Relaxed surfaces of Zr3C4AlBe (R3m)

Miller indices refer to the conventional cell with roughly a = 3.3 Å, c = 33.2 Å. A slab's termination, or an adsorbate's site, needn't be the most stable one. Unless it was free, the lattice is the bulk crystal's, which may come from another functional.

A (10-17) slab (5 Al, 5 Be, 20 C and 15 Zr atoms), relaxed in r2SCAN+rVV10 with the first 13 atoms held:
45
Lattice="3.3102 0 0 -1.6551 12.9244 0 0 0 26.4296" pbc="T T F"
Zr 0 3.247 11.103
C 1.655 5.118 11.087
Al 0 6.165 11.571
Be 0 8.477 12.406
C 1.655 9.347 12.997
Zr 0 11.14 13.028
C 1.655 12.727 13.185
Zr 1.655 1.479 13.288
C 0 3.169 13.383
C 0 6.602 13.54
Zr 1.655 4.73 13.555
Al 1.655 7.649 14.024
Be 1.655 9.961 14.859
Be 0 5.534 7.859
C 1.655 6.364 8.156
Zr 0 8.155 8.268
C 1.655 9.722 8.299
C 0 0.163 8.464
Zr 0 11.429 8.458
Zr 1.655 1.758 8.648
C 0 3.617 8.623
Al 1.655 4.583 9.112
Be 1.655 6.924 9.99
C 0 7.865 10.53
Zr 1.655 9.669 10.614
C 0 11.254 10.694
Zr 0 0.004 10.845
C 1.655 1.69 10.878
C 0 10.794 15.429
Zr 1.655 12.608 15.452
C 1.655 1.27 15.672
Zr 0 2.947 15.716
C 1.655 4.608 15.873
Zr 0 6.18 15.969
C 1.655 8.045 16.05
Al 0 9.127 16.491
Be 0 11.492 17.244
C 1.655 12.276 17.812
Zr 1.655 1.178 17.876
C 0 2.767 18.098
Zr 1.655 4.41 18.104
C 0 6.126 18.318
Zr 1.655 7.631 18.346
C 0 9.521 18.5
Al 1.655 10.563 18.736

A (0001) slab (1 Al, 1 Be, 4 C and 3 Zr atoms), relaxed in r2SCAN+rVV10 with the first 3 atoms held:
9
Lattice="3.3102 0 0 -1.6551 2.8667 0 0 0 24.5125" pbc="T T F"
C 0 0 10.733
Zr 0 1.911 12.114
C 1.655 0.956 13.511
Be 0 0 7.556
C 0 1.911 7.981
Zr 1.655 0.956 9.387
Zr 0 0 14.752
C 0 1.911 16.439
Al 1.655 0.956 17.01

A (1 0 -1 10) slab (5 Al, 5 Be, 20 C and 15 Zr atoms), relaxed in r2SCAN+rVV10 with the first 13 atoms held:
45
Lattice="3.3102 0 0 0 14.6154 0 0 0 24.8488" pbc="T T F"
Zr 0 11.351 10.572
C 1.655 9.578 10.841
C 0 6.962 11.838
Al 1.655 8.076 12.139
Zr 1.655 5.12 12.167
C 0 3.552 12.26
Zr 1.655 1.87 12.45
C 0 0.201 12.629
Be 1.655 10.495 12.574
Zr 1.655 13.225 12.741
C 0 11.452 13.011
C 1.655 8.837 14.007
Al 0 9.95 14.308
C 0 3.055 7.581
Al 1.655 4.155 7.703
Zr 1.655 1.333 7.84
C 0 14.336 7.924
Zr 1.655 12.736 8.185
C 0 11.025 8.297
Be 1.655 6.878 8.509
Zr 1.655 9.5 8.53
C 0 7.727 8.714
C 1.655 5.134 9.511
Zr 0 3.224 9.975
Al 0 6.157 9.96
C 1.655 1.657 10.062
Zr 0 14.608 10.289
Be 0 8.592 10.443
C 1.655 12.937 10.433
Zr 0 6.963 14.291
C 1.655 5.392 14.438
Zr 0 3.728 14.594
Be 0 12.399 14.737
C 1.655 2.09 14.797
Zr 0 0.497 14.893
C 1.655 13.293 15.227
C 0 10.665 16.223
Zr 1.655 8.781 16.379
Al 1.655 11.713 16.392
C 0 7.315 16.603
Zr 1.655 5.561 16.691
Be 1.655 14.38 16.868
Zr 1.655 2.309 17.034
C 0 4 16.953
C 0 0.644 17.153
